Relaxed point defects in Cu3PSe2S2 (Pmn21)

Each is one defect in a periodic cell, named by the atoms that it adds and removes. Nearby atoms may have rearranged, and its site needn't be the most stable one. Unless it was free, the lattice is the bulk crystal's, which may come from another functional.

As in place of one Se atom (AsCu24P8S16Se15, charge -1), relaxed in r2SCAN:
64
Lattice="7.3713 6.5077 -6.2372 7.3713 -6.5077 -6.2372 -7.3713 6.5077 -6.2372" pbc="T T T"
Cu 3.696 5.386 -15.595
P 7.366 5.442 -15.623
S 5.648 4.311 -14.982
S 9.086 4.309 -14.98
Se 3.664 7.652 -14.78
Cu 1.852 4.277 -12.693
Cu 5.551 4.273 -12.73
Cu 9.186 4.276 -12.728
Cu 1.847 10.789 -12.698
Cu 7.368 1.104 -12.488
P 3.687 1.188 -12.539
P 11.047 1.189 -12.538
P 3.678 7.691 -12.537
S 1.969 2.18 -11.85
S 5.411 2.193 -11.838
S 9.322 2.195 -11.842
Se 3.699 5.588 -11.787
S 1.955 8.694 -11.842
Se -0.006 5.35 -11.665
Se 7.368 5.409 -11.684
Se 0 11.86 -11.665
Cu -1.82 2.182 -9.586
Cu 1.806 2.182 -9.595
Cu 5.535 2.231 -9.579
Cu 9.201 2.235 -9.584
Cu -1.828 8.733 -9.584
Cu 1.82 8.734 -9.588
P 7.367 -1.192 -9.418
Cu 3.669 -1.123 -9.357
P -0.003 5.299 -9.406
P 7.364 5.322 -9.425
Cu 3.686 5.399 -9.376
S 5.649 -2.192 -8.721
S 9.085 -2.19 -8.715
Se 7.37 0.904 -8.665
As -0.005 1.011 -8.685
S -1.738 4.311 -8.732
S 1.73 4.309 -8.727
S 5.646 4.32 -8.717
S 9.086 4.322 -8.72
Se -0.004 7.403 -8.665
Se -3.68 7.655 -8.554
Se 3.674 7.656 -8.554
Se 3.695 1.145 -8.546
Cu 5.512 -2.234 -6.461
Cu -1.869 4.269 -6.475
Cu 1.853 4.268 -6.466
Cu 5.524 4.279 -6.456
Cu -0.01 1.112 -6.358
P 3.683 1.18 -6.302
Cu 7.367 -5.419 -6.248
Cu 7.366 1.104 -6.248
S 5.39 -4.324 -5.606
S -1.973 2.183 -5.596
S 1.97 2.181 -5.592
S 5.406 2.184 -5.601
Se 3.669 -0.922 -5.548
Se -3.687 5.599 -5.54
Se 3.682 5.598 -5.542
Se -0.009 5.347 -5.438
Cu -1.841 2.225 -3.343
Cu 1.838 2.227 -3.338
Cu 3.679 -1.11 -3.138
Se -0.002 0.912 -2.429

As in place of one Se atom (AsCu24P8S16Se15, charge +1), relaxed in r2SCAN:
64
Lattice="7.3713 6.5077 -6.2372 7.3713 -6.5077 -6.2372 -7.3713 6.5077 -6.2372" pbc="T T T"
P 7.37 5.355 -15.646
S 5.649 4.307 -14.991
S 9.093 4.309 -14.991
Se 3.76 7.65 -14.835
Cu 1.853 4.295 -12.71
Cu 5.55 4.253 -12.739
Cu 9.185 4.251 -12.74
Cu 1.849 10.791 -12.699
P 11.059 1.191 -12.55
Cu 7.371 1.109 -12.502
P 3.685 1.19 -12.55
P 3.719 7.684 -12.527
S 1.962 2.193 -11.876
S 1.981 8.686 -11.884
S 5.403 2.184 -11.848
S 9.34 2.183 -11.85
Se 3.711 5.583 -11.806
Se -0.003 5.36 -11.678
Se 7.369 5.363 -11.676
Se -0.001 11.856 -11.671
Cu -1.748 2.224 -9.596
Cu 1.748 2.221 -9.597
Cu 5.52 2.194 -9.568
Cu 9.221 2.193 -9.569
Cu -1.824 8.727 -9.623
Cu 1.824 8.729 -9.625
P 7.371 -1.192 -9.435
Cu 3.687 -1.116 -9.383
Cu 11.056 -1.117 -9.383
P 0.001 5.343 -9.429
P 7.371 5.302 -9.43
Cu 3.697 5.433 -9.39
S 5.65 -2.177 -8.737
S 9.092 -2.175 -8.731
Se 7.371 0.936 -8.663
S -1.725 4.34 -8.74
S 1.725 4.339 -8.738
S 5.642 4.307 -8.724
S 9.101 4.306 -8.722
Se 0.001 7.433 -8.678
As 0 0.995 -8.599
Se 3.611 1.144 -8.597
Se -3.684 7.678 -8.569
Se 3.683 7.679 -8.57
Cu 5.512 -2.21 -6.48
Cu -1.864 4.303 -6.481
Cu 1.862 4.305 -6.479
Cu 5.522 4.281 -6.463
Cu 7.371 -5.423 -6.269
Cu -0.001 1.105 -6.288
Cu 7.372 1.11 -6.255
P 3.653 1.177 -6.289
S 5.41 -4.312 -5.637
Se 3.656 -0.925 -5.571
S -1.952 2.207 -5.604
S 1.952 2.207 -5.605
S 5.392 2.177 -5.644
Se -3.689 5.595 -5.557
Se 3.691 5.595 -5.557
Se -0.001 5.36 -5.445
Cu -1.826 2.233 -3.345
Cu 1.827 2.237 -3.346
Cu 3.674 -1.075 -3.154
Se 0.002 0.894 -2.444

As in place of one Se atom (AsCu24P8S16Se15, atomic moments summing to 0.7 μB), relaxed in r2SCAN:
64
Lattice="7.3713 6.5077 -6.2372 7.3713 -6.5077 -6.2372 -7.3713 6.5077 -6.2372" pbc="T T T"
P 7.362 5.365 -15.641
S 5.644 4.3 -14.979
S 9.083 4.301 -14.983
Se 3.717 7.652 -14.812
Cu 1.85 4.281 -12.698
Cu 5.534 4.253 -12.727
Cu 9.185 4.256 -12.731
Cu 1.848 10.782 -12.696
Cu 7.366 1.1 -12.493
P 3.681 1.178 -12.542
P 11.043 1.174 -12.545
P 3.694 7.681 -12.534
S 1.956 2.178 -11.87
S 1.963 8.681 -11.865
S 5.401 2.178 -11.843
S 9.327 2.181 -11.845
Se 3.697 5.583 -11.791
Se -0.009 5.35 -11.671
Se 7.36 5.365 -11.676
Se -0.007 11.844 -11.67
Cu -1.776 2.201 -9.602
Cu 1.759 2.199 -9.601
Cu 5.52 2.207 -9.577
Cu 9.21 2.21 -9.578
Cu -1.834 8.721 -9.603
Cu 1.816 8.721 -9.609
P 7.363 -1.196 -9.424
Cu 3.676 -1.121 -9.364
Cu 11.055 -1.124 -9.361
P -0.008 5.319 -9.418
P 7.363 5.301 -9.425
Cu 3.684 5.407 -9.377
S 5.643 -2.189 -8.726
S 9.083 -2.188 -8.721
Se 7.365 0.917 -8.67
S -1.735 4.321 -8.734
S 1.716 4.32 -8.727
S 5.638 4.307 -8.721
S 9.088 4.309 -8.717
Se -0.008 7.414 -8.668
As -0.009 0.982 -8.621
Se 3.639 1.146 -8.572
Se -3.69 7.656 -8.558
Se 3.673 7.659 -8.561
Cu 5.507 -2.229 -6.469
Cu -1.869 4.273 -6.475
Cu 1.849 4.274 -6.465
Cu 5.515 4.27 -6.462
Cu 7.367 -5.436 -6.265
Cu -0.017 1.09 -6.301
Cu 7.364 1.099 -6.258
P 3.66 1.174 -6.294
S 5.395 -4.331 -5.633
Se 3.658 -0.928 -5.559
S -1.971 2.186 -5.594
S 1.95 2.182 -5.597
S 5.393 2.172 -5.623
Se -3.691 5.59 -5.544
Se 3.682 5.586 -5.542
Se -0.012 5.348 -5.438
Cu -1.841 2.225 -3.34
Cu 1.83 2.227 -3.341
Cu 3.672 -1.102 -3.145
Se -0.005 0.895 -2.438

Si in place of one P atom (Cu60P19S40Se40Si, charge -1), relaxed in r2SCAN:
160
Lattice="14.7426 0 0 7.3713 -6.5077 -12.4745 7.3713 13.0153 -6.2372" pbc="T T T"
Se 18.43 5.579 -18.028
Se 25.804 5.579 -18.028
Se 14.747 5.377 -17.889
Se 22.119 5.368 -17.893
Cu 12.917 2.225 -15.822
Cu 16.573 2.219 -15.839
Cu 20.291 2.221 -15.829
Cu 23.944 2.213 -15.844
P 14.74 5.329 -15.641
P 22.111 5.319 -15.644
Cu 18.418 5.389 -15.627
Cu 25.787 5.389 -15.627
S 13.012 4.318 -14.959
S 16.465 4.307 -14.961
S 20.384 4.313 -14.959
S 23.835 4.302 -14.961
Se 14.746 0.929 -14.907
Se 22.116 0.929 -14.914
Se 14.745 7.447 -14.921
Se 22.116 7.435 -14.912
Se 11.058 1.146 -14.778
Se 18.43 1.147 -14.78
Se 18.431 7.634 -14.772
Se 25.796 7.635 -14.773
Cu 9.226 -2.216 -12.732
Cu 12.892 -2.219 -12.701
Cu 16.611 -2.215 -12.704
Cu 20.268 -2.219 -12.726
Cu 12.898 4.287 -12.701
Cu 16.6 4.29 -12.707
Cu 20.269 4.284 -12.7
Cu 23.97 4.283 -12.706
Cu 14.731 -5.395 -12.507
Cu 22.102 -5.377 -12.487
P 11.048 -5.317 -12.528
P 18.434 -5.317 -12.528
Cu 14.73 1.108 -12.501
Cu 22.101 1.089 -12.496
P 11.052 1.184 -12.528
P 18.427 1.186 -12.529
Cu 14.733 7.625 -12.519
Cu 22.103 7.62 -12.508
P 11.056 7.689 -12.531
P 18.427 7.69 -12.53
S 9.323 2.183 -11.85
S 16.694 2.19 -11.851
S 24.07 8.697 -11.852
S 9.333 -4.302 -11.849
S 12.782 -4.314 -11.837
S 16.699 -4.319 -11.848
S 20.148 -4.298 -11.837
Se 11.055 -0.927 -11.794
Se 18.438 -0.924 -11.791
S 12.785 2.194 -11.841
S 20.155 2.19 -11.843
Se 11.059 5.574 -11.793
Se 18.432 5.575 -11.792
S 12.781 8.697 -11.837
S 16.702 8.694 -11.845
S 20.156 8.701 -11.844
Se 22.118 -1.164 -11.674
Se 14.749 -1.147 -11.655
Se 14.747 5.374 -11.659
Se 22.118 5.369 -11.655
Cu 9.21 -4.29 -9.607
Cu 12.909 -4.281 -9.579
Cu 16.578 -4.288 -9.599
Cu 20.279 -4.282 -9.585
Cu 9.2 2.222 -9.602
Cu 12.917 2.225 -9.585
Cu 16.575 2.219 -9.601
Cu 20.289 2.227 -9.589
Cu 9.203 8.727 -9.605
Cu 12.916 8.736 -9.584
Cu 16.576 8.729 -9.599
Cu 20.29 8.734 -9.59
Si 7.37 -1.188 -9.406
P 14.741 -1.191 -9.407
Cu 11.052 -1.111 -9.389
Cu 18.413 -1.113 -9.387
P 14.741 5.325 -9.411
P 22.111 5.325 -9.406
Cu 11.048 5.403 -9.393
Cu 18.419 5.403 -9.393
S 9.138 -2.207 -8.72
S 13.011 -2.184 -8.724
S 16.466 -2.196 -8.725
S 20.341 -2.194 -8.719
Se 14.746 0.926 -8.674
Se 7.374 0.96 -8.675
S 9.098 4.321 -8.727
S 13.011 4.322 -8.727
S 16.468 4.312 -8.729
S 20.381 4.33 -8.724
Se 14.746 7.441 -8.675
Se 22.117 7.444 -8.674
S 9.096 10.82 -8.724
S 13.012 10.833 -8.725
S 16.466 10.823 -8.727
S 20.382 10.829 -8.722
Se 11.058 1.149 -8.539
Se 18.429 1.148 -8.539
Se 11.059 7.656 -8.539
Se 18.431 7.656 -8.54
Cu 5.52 -2.228 -6.463
Cu 9.24 -2.226 -6.467
Cu 12.892 -2.218 -6.466
Cu 16.609 -2.216 -6.471
Cu 9.226 4.287 -6.476
Cu 12.897 4.289 -6.469
Cu 16.603 4.29 -6.474
Cu 20.272 4.286 -6.467
Cu 9.224 10.802 -6.469
Cu 12.897 10.8 -6.468
Cu 16.601 10.801 -6.474
Cu 20.272 10.798 -6.463
Cu 7.363 1.122 -6.286
Cu 14.732 1.109 -6.271
P 11.057 1.188 -6.294
P 18.427 1.188 -6.294
Cu 7.359 7.619 -6.271
Cu 14.731 7.621 -6.271
P 11.053 7.697 -6.294
P 18.428 7.697 -6.294
Se 18.434 -0.923 -5.55
S 5.408 2.197 -5.599
S 9.334 2.193 -5.607
S 12.79 2.196 -5.609
S 16.693 2.191 -5.617
Se 11.059 5.582 -5.561
Se 18.434 5.583 -5.56
S 9.324 8.701 -5.613
S 12.782 8.705 -5.608
S 16.699 8.701 -5.616
S 20.156 8.705 -5.603
Se 11.063 -0.924 -5.55
Se 7.377 -1.137 -5.436
Se 14.749 -1.144 -5.417
Se 7.377 5.368 -5.416
Se 14.748 5.37 -5.432
Cu 9.207 2.223 -3.36
Cu 12.924 2.221 -3.358
Cu 16.57 2.213 -3.372
Cu 5.542 2.227 -3.345
P 7.369 -1.181 -3.188
P 14.741 -1.183 -3.169
Cu 3.675 -1.105 -3.152
Cu 11.048 -1.104 -3.151
P 7.37 5.322 -3.168
P 14.74 5.325 -3.183
Cu 3.677 5.403 -3.156
Cu 11.046 5.403 -3.156
S 5.638 4.322 -2.485
S 9.098 4.313 -2.485
S 13.009 4.32 -2.506
S 16.47 4.31 -2.509
Se 7.375 0.932 -2.435
Se 14.746 0.929 -2.424
Se 3.685 1.146 -2.3
Se 11.062 1.148 -2.301

Ge in place of one P atom (Cu24GeP7S16Se16, charge -1), relaxed in r2SCAN:
64
Lattice="7.3713 6.5077 -6.2372 7.3713 -6.5077 -6.2372 -7.3713 6.5077 -6.2372" pbc="T T T"
P 7.37 5.336 -15.638
S 5.646 4.342 -14.952
S 9.094 4.343 -14.95
Se 3.671 7.636 -14.775
Cu 1.862 4.266 -12.76
Cu 5.515 4.279 -12.696
Cu 9.223 4.28 -12.695
Cu 1.849 10.789 -12.694
Cu 7.372 1.124 -12.492
P 3.677 1.182 -12.531
P 11.062 1.181 -12.534
P 3.685 7.68 -12.528
S 1.962 2.2 -11.848
S 5.393 2.189 -11.829
S 9.349 2.19 -11.829
Se -0.003 5.338 -11.785
Se 3.676 5.584 -11.776
S 1.963 8.693 -11.844
Se 7.368 5.35 -11.657
Se -0.001 11.874 -11.659
Cu -1.854 2.208 -9.593
Cu 1.846 2.204 -9.593
Cu 5.526 2.231 -9.576
Cu 9.214 2.234 -9.576
Cu -1.845 8.756 -9.591
Cu 1.842 8.758 -9.593
P 7.37 -1.185 -9.448
Cu 3.684 -1.112 -9.366
Cu 11.057 -1.112 -9.367
Ge -0.001 5.348 -9.439
P 7.369 5.313 -9.402
Cu 3.7 5.387 -9.363
S 5.645 -2.201 -8.772
S 9.095 -2.202 -8.771
Se -0.003 0.934 -8.672
Se 7.371 0.913 -8.693
S -1.829 4.27 -8.702
S 1.825 4.267 -8.702
S 5.648 4.32 -8.717
S 9.091 4.322 -8.716
Se -0.001 7.547 -8.642
Se 3.697 1.128 -8.538
Se -3.685 7.654 -8.546
Se 3.683 7.656 -8.548
Cu 5.505 -2.243 -6.524
Cu -1.858 4.263 -6.462
Cu 1.853 4.262 -6.462
Cu 5.521 4.28 -6.457
Cu -0.002 1.095 -6.263
Cu 7.372 1.101 -6.268
P 3.683 1.173 -6.291
Cu 7.37 -5.385 -6.241
S 5.406 -4.309 -5.61
S -1.962 2.175 -5.6
S 1.959 2.175 -5.602
S 5.407 2.184 -5.606
Se 3.693 -0.924 -5.541
Se -0.002 5.364 -5.464
Se -3.687 5.594 -5.534
Se 3.685 5.593 -5.534
Cu -1.834 2.204 -3.35
Cu 1.832 2.203 -3.352
Cu 3.665 -1.121 -3.129
Se -0.001 0.904 -2.416

Bi in place of one Se atom (BiCu24P8S16Se15, charge -1), loosely relaxed in r2SCAN:
64
Lattice="7.3713 6.5077 -6.2372 7.3713 -6.5077 -6.2372 -7.3713 6.5077 -6.2372" pbc="T T T"
P 7.346 5.332 -15.648
Cu 3.701 5.351 -15.588
S 5.615 4.226 -14.986
S 9.056 4.221 -14.987
Se 3.691 7.607 -14.764
Cu 5.585 4.239 -12.738
Cu 1.865 4.299 -12.705
Cu 9.159 4.253 -12.74
Cu 1.855 10.765 -12.696
P 3.715 1.189 -12.553
P 11.049 1.193 -12.556
Cu 7.38 1.089 -12.484
P 3.695 7.685 -12.52
Cu -0.002 1.061 -12.449
S 2.016 2.2 -11.872
S 5.447 2.177 -11.837
S 9.325 2.185 -11.841
Se 3.72 5.576 -11.8
S 1.958 8.676 -11.846
Se 7.37 5.442 -11.705
Se -0.008 11.805 -11.681
Se -0.004 5.334 -11.65
Cu 2.259 2.428 -9.657
Cu 5.635 2.2 -9.586
Cu -1.951 2.325 -9.594
Cu 9.297 2.26 -9.594
Cu -1.822 8.669 -9.599
Cu 1.828 8.663 -9.609
P 7.363 -1.198 -9.412
P -0.023 5.313 -9.392
Cu 3.708 5.343 -9.417
P 7.37 5.288 -9.427
Cu 3.611 -1.192 -9.346
S 5.638 -2.194 -8.71
S 9.075 -2.199 -8.716
Se 7.45 0.888 -8.668
Bi 0.183 1.217 -8.687
S 5.655 4.288 -8.721
S 9.098 4.309 -8.701
S -1.796 4.407 -8.704
S 1.735 4.379 -8.659
Se 0.003 7.409 -8.657
Se 3.693 7.612 -8.567
Se -3.697 7.653 -8.558
Se 3.834 1.067 -8.521
Cu 5.512 -2.24 -6.461
Cu -1.917 4.305 -6.454
Cu 5.509 4.25 -6.471
Cu 1.896 4.31 -6.417
Cu 7.398 1.074 -6.271
P 3.718 1.177 -6.282
Cu 0.015 1.202 -6.136
S 5.391 -4.327 -5.601
Se 3.652 -0.931 -5.566
S -2.005 2.223 -5.556
S 5.442 2.159 -5.6
S 2.028 2.229 -5.54
Se -3.72 5.614 -5.517
Se 3.711 5.614 -5.522
Se -0.018 5.334 -5.427
Cu -1.834 2.226 -3.323
Cu 1.786 2.211 -3.306
Cu 3.62 -1.086 -3.177
Se -0.015 0.874 -2.398

Bi in place of one Se atom (BiCu24P8S16Se15, charge +1), loosely relaxed in r2SCAN:
64
Lattice="7.3713 6.5077 -6.2372 7.3713 -6.5077 -6.2372 -7.3713 6.5077 -6.2372" pbc="T T T"
P 7.373 5.258 -15.668
S 5.657 4.237 -14.98
S 9.091 4.24 -14.98
Se 3.848 7.567 -14.795
Cu 5.581 4.228 -12.733
Cu 9.16 4.228 -12.734
Cu 1.865 4.312 -12.697
Cu 1.869 10.741 -12.723
P 3.698 1.18 -12.563
P 11.046 1.18 -12.564
Cu 7.373 1.109 -12.482
P 3.725 7.688 -12.478
S 1.969 2.193 -11.911
S 1.974 8.659 -11.868
S 5.405 2.167 -11.831
S 9.341 2.169 -11.831
Se 3.74 5.575 -11.801
Se -0.001 5.356 -11.657
Se 7.371 5.384 -11.669
Se 0.004 11.779 -11.69
Cu -2.131 2.535 -9.71
Cu 2.135 2.536 -9.713
Cu 5.409 2.127 -9.562
Cu 9.336 2.129 -9.563
Cu -1.862 8.675 -9.623
Cu 1.863 8.677 -9.623
Cu 3.671 -1.19 -9.385
P 7.375 -1.169 -9.415
Cu 11.084 -1.19 -9.391
P 7.373 5.24 -9.417
P 0.003 5.391 -9.41
Cu 3.737 5.403 -9.403
S 5.66 -2.161 -8.71
S 9.091 -2.159 -8.706
Se 7.374 0.951 -8.69
S 5.637 4.253 -8.729
S 9.108 4.253 -8.727
S -1.737 4.445 -8.652
Se 0.002 7.467 -8.661
Se 3.525 1.06 -8.557
Bi 0.001 1.264 -8.634
S 1.742 4.445 -8.65
Se -3.722 7.647 -8.566
Se 3.722 7.649 -8.568
Cu 5.504 -2.193 -6.465
Cu 5.51 4.23 -6.485
Cu -1.903 4.325 -6.401
Cu 1.904 4.328 -6.4
Cu 7.376 1.078 -6.299
Cu 7.37 -5.482 -6.236
P 3.65 1.181 -6.24
Cu 0.003 1.168 -6.084
S 5.407 -4.314 -5.672
Se 3.633 -0.931 -5.563
S 5.403 2.15 -5.63
S -1.985 2.237 -5.519
S 1.99 2.237 -5.52
Se -3.732 5.607 -5.537
Se 3.737 5.605 -5.539
Se 0.001 5.363 -5.418
Cu -1.774 2.247 -3.28
Cu 1.777 2.251 -3.28
Cu 3.64 -1.108 -3.166
Se 0.003 0.833 -2.401

Bi in place of one Se atom (BiCu24P8S16Se15, atomic moments summing to 0.8 μB), relaxed in r2SCAN:
64
Lattice="7.3713 6.5077 -6.2372 7.3713 -6.5077 -6.2372 -7.3713 6.5077 -6.2372" pbc="T T T"
P 7.374 5.283 -15.66
S 5.657 4.235 -14.988
S 9.094 4.237 -14.988
Se 3.72 7.589 -14.787
Cu 5.581 4.241 -12.739
Cu 9.162 4.241 -12.74
Cu 1.863 4.3 -12.7
Cu 1.863 10.75 -12.717
P 3.699 1.186 -12.559
P 11.047 1.188 -12.559
Cu 0 1.046 -12.463
Cu 7.372 1.098 -12.485
P 3.698 7.688 -12.508
S 1.98 2.194 -11.885
S 1.96 8.667 -11.856
S 5.419 2.177 -11.847
S 9.326 2.177 -11.849
Se 3.729 5.58 -11.802
Se 0.001 5.344 -11.651
Se 7.372 5.402 -11.675
Se 0.001 11.792 -11.689
Cu -2.092 2.45 -9.663
Cu 2.093 2.451 -9.663
Cu 5.482 2.187 -9.597
Cu 9.261 2.187 -9.598
Cu -1.843 8.672 -9.613
Cu 1.845 8.674 -9.615
Cu 3.659 -1.178 -9.382
P 7.375 -1.176 -9.409
Cu 11.097 -1.178 -9.389
P 7.373 5.263 -9.416
P 0.002 5.357 -9.399
Cu 3.737 5.409 -9.408
S 5.658 -2.175 -8.713
S 9.094 -2.173 -8.713
Se 7.373 0.929 -8.676
S 5.643 4.277 -8.726
S 9.104 4.276 -8.723
S -1.751 4.425 -8.668
S 1.756 4.425 -8.666
Se 0.002 7.444 -8.66
Bi 0.001 1.224 -8.626
Se -3.711 7.651 -8.563
Se 3.712 7.653 -8.563
Se 3.652 1.083 -8.549
Cu 5.507 -2.206 -6.464
Cu 5.51 4.239 -6.481
Cu -1.897 4.315 -6.416
Cu 1.901 4.319 -6.413
Cu 7.375 1.075 -6.275
P 3.676 1.182 -6.269
Cu 0.003 1.175 -6.07
S 5.394 -4.312 -5.646
Se 3.644 -0.927 -5.565
S 5.417 2.158 -5.616
S -2.004 2.231 -5.534
S 2.008 2.233 -5.535
Se -3.721 5.61 -5.536
Se 3.728 5.611 -5.539
Se 0.001 5.352 -5.419
Cu -1.783 2.234 -3.298
Cu 1.785 2.236 -3.298
Cu 3.638 -1.101 -3.172
Se 0.002 0.853 -2.399

B in place of one P atom (BCu24P7S16Se16, charge -2), loosely relaxed in r2SCAN:
64
Lattice="7.3713 6.5077 -6.2372 7.3713 -6.5077 -6.2372 -7.3713 6.5077 -6.2372" pbc="T T T"
P 7.37 5.305 -15.641
S 5.647 4.279 -14.985
S 9.095 4.281 -14.981
Se 3.719 7.672 -14.794
Cu 1.784 4.319 -12.651
Cu 5.491 4.271 -12.724
Cu 9.245 4.275 -12.719
Cu 1.861 10.788 -12.705
Cu 7.372 1.079 -12.611
P 3.68 1.187 -12.54
P 11.062 1.185 -12.541
P 3.692 7.704 -12.537
Cu 0 7.532 -12.427
S 1.961 2.204 -11.855
S 5.418 2.17 -11.844
S 9.326 2.171 -11.847
Se 3.684 5.613 -11.789
S 1.967 8.688 -11.841
Se 7.366 5.346 -11.675
Se -0.005 11.866 -11.666
Se -0.001 5.346 -11.504
Cu 5.532 2.214 -9.58
Cu 9.205 2.212 -9.585
Cu -1.808 2.296 -9.601
Cu 1.796 2.293 -9.609
Cu -1.739 8.644 -9.575
Cu 1.739 8.648 -9.575
P 7.369 -1.177 -9.421
Cu 3.684 -1.103 -9.366
Cu 11.058 -1.105 -9.365
B -0.003 5.273 -9.405
P 7.371 5.312 -9.416
Cu -3.587 5.374 -9.352
Cu 3.577 5.378 -9.359
S -1.603 4.381 -8.775
S 1.598 4.378 -8.78
S 5.652 -2.17 -8.688
S 9.088 -2.169 -8.686
Se -0.002 0.904 -8.682
S 5.628 4.334 -8.739
S 9.111 4.33 -8.734
Se 0 7.244 -8.735
Se 7.369 0.914 -8.641
Se 3.645 1.168 -8.555
Se -3.681 7.659 -8.545
Se 3.681 7.66 -8.547
Cu -1.835 4.282 -6.545
Cu 1.829 4.281 -6.55
Cu 5.5 4.28 -6.474
Cu 5.586 -2.192 -6.415
P 3.677 1.195 -6.298
Cu 7.369 -5.387 -6.25
Cu 0.001 1.114 -6.25
S 5.407 -4.305 -5.611
S -1.959 2.209 -5.599
S 1.959 2.211 -5.6
S 5.402 2.181 -5.603
Se -3.671 5.593 -5.552
Se 3.666 5.591 -5.55
Se 3.687 -0.897 -5.549
Se 0 5.359 -5.433
Cu -1.841 2.249 -3.335
Cu 1.841 2.25 -3.336
Se 0 0.907 -2.435

B in place of one P atom (BCu24P7S16Se16, atomic moments summing to 1.7 μB), relaxed in r2SCAN:
64
Lattice="7.3713 6.5077 -6.2372 7.3713 -6.5077 -6.2372 -7.3713 6.5077 -6.2372" pbc="T T T"
P 7.37 5.31 -15.648
S 5.648 4.286 -14.986
S 9.094 4.287 -14.985
Se 3.709 7.693 -14.807
Cu 1.805 4.339 -12.654
Cu 5.476 4.298 -12.711
Cu 9.263 4.301 -12.71
Cu 1.88 10.802 -12.71
Cu 7.37 1.061 -12.577
P 3.689 1.188 -12.529
P 11.052 1.189 -12.529
P 3.682 7.714 -12.549
Cu -0.001 7.523 -12.404
S 1.962 2.199 -11.86
S 5.425 2.179 -11.86
S 9.316 2.18 -11.863
S 1.958 8.695 -11.851
Se 3.668 5.605 -11.772
Se 7.369 5.348 -11.686
Se -0.004 11.852 -11.678
Se -0.004 5.335 -11.502
Cu 5.557 2.203 -9.595
Cu 9.178 2.203 -9.599
Cu -1.781 2.283 -9.595
Cu 1.775 2.285 -9.599
Cu -1.719 8.64 -9.561
Cu 1.718 8.641 -9.559
P 7.37 -1.177 -9.417
Cu 3.68 -1.084 -9.36
Cu 11.061 -1.087 -9.361
B -0.002 5.272 -9.395
P 7.37 5.308 -9.413
Cu -3.608 5.368 -9.328
Cu 3.602 5.369 -9.332
S -1.607 4.382 -8.79
S 1.603 4.382 -8.788
S 5.646 -2.173 -8.709
S 9.094 -2.174 -8.707
Se -0.001 0.897 -8.675
S 5.634 4.325 -8.748
S 9.105 4.323 -8.744
Se -0.001 7.241 -8.704
Se 7.369 0.905 -8.633
Se 3.655 1.188 -8.569
Se -3.659 7.659 -8.563
Se 3.658 7.658 -8.563
Cu -1.843 4.284 -6.549
Cu 1.839 4.282 -6.546
Cu 5.483 4.295 -6.478
Cu 5.561 -2.172 -6.42
P 3.686 1.205 -6.312
Cu 7.371 -5.4 -6.246
Cu -0.001 1.113 -6.245
S 5.408 -4.31 -5.619
S -1.968 2.2 -5.603
S 1.967 2.199 -5.603
S 5.411 2.189 -5.615
Se -3.661 5.595 -5.552
Se 3.658 5.597 -5.551
Se 3.702 -0.903 -5.533
Se -0.002 5.331 -5.439
Cu -1.843 2.225 -3.326
Cu 1.841 2.225 -3.328
Se 0 0.919 -2.433

B in place of one P atom (BCu24P7S16Se16, charge -1, atomic moments summing to 0.8 μB), relaxed in r2SCAN:
64
Lattice="7.3713 6.5077 -6.2372 7.3713 -6.5077 -6.2372 -7.3713 6.5077 -6.2372" pbc="T T T"
P 7.372 5.307 -15.651
S 5.652 4.278 -14.98
S 9.092 4.278 -14.978
Se 3.719 7.678 -14.804
Cu 1.803 4.33 -12.654
Cu 5.487 4.284 -12.714
Cu 9.257 4.286 -12.713
Cu 1.874 10.79 -12.709
Cu 7.372 1.078 -12.597
P 3.688 1.177 -12.537
P 11.059 1.18 -12.538
P 3.693 7.702 -12.545
Cu 0.002 7.521 -12.416
S 1.968 2.201 -11.862
S 5.423 2.171 -11.854
S 9.323 2.171 -11.856
Se 3.681 5.604 -11.775
S 1.967 8.685 -11.846
Se 7.373 5.346 -11.684
Se 0.002 11.859 -11.677
Se 0.001 5.33 -11.508
Cu 5.547 2.203 -9.592
Cu 9.198 2.203 -9.593
Cu -1.793 2.287 -9.609
Cu 1.79 2.286 -9.61
Cu -1.727 8.637 -9.566
Cu 1.731 8.639 -9.567
P 7.374 -1.177 -9.424
Cu 3.681 -1.101 -9.363
Cu 11.062 -1.102 -9.363
B 0.002 5.268 -9.405
P 7.374 5.303 -9.417
Cu -3.592 5.361 -9.34
Cu 3.597 5.358 -9.337
S -1.598 4.375 -8.781
S 1.603 4.375 -8.779
S 5.652 -2.172 -8.697
S 9.093 -2.175 -8.694
Se 0.001 0.898 -8.682
S 5.638 4.322 -8.738
S 9.111 4.322 -8.738
Se 0.004 7.239 -8.716
Se 7.373 0.907 -8.637
Se 3.654 1.172 -8.567
Se -3.664 7.649 -8.56
Se 3.667 7.646 -8.56
Cu -1.836 4.28 -6.547
Cu 1.837 4.28 -6.544
Cu 5.501 4.282 -6.471
Cu 5.573 -2.178 -6.419
Cu 7.373 -5.388 -6.25
P 3.682 1.195 -6.308
Cu 0 1.115 -6.249
S 5.409 -4.306 -5.623
S -1.963 2.204 -5.597
S 1.966 2.202 -5.599
S 5.409 2.177 -5.608
Se 3.697 -0.903 -5.539
Se -3.663 5.587 -5.547
Se 3.668 5.589 -5.548
Se 0 5.344 -5.44
Cu -1.843 2.233 -3.325
Cu 1.844 2.233 -3.326
Se 0.001 0.91 -2.433
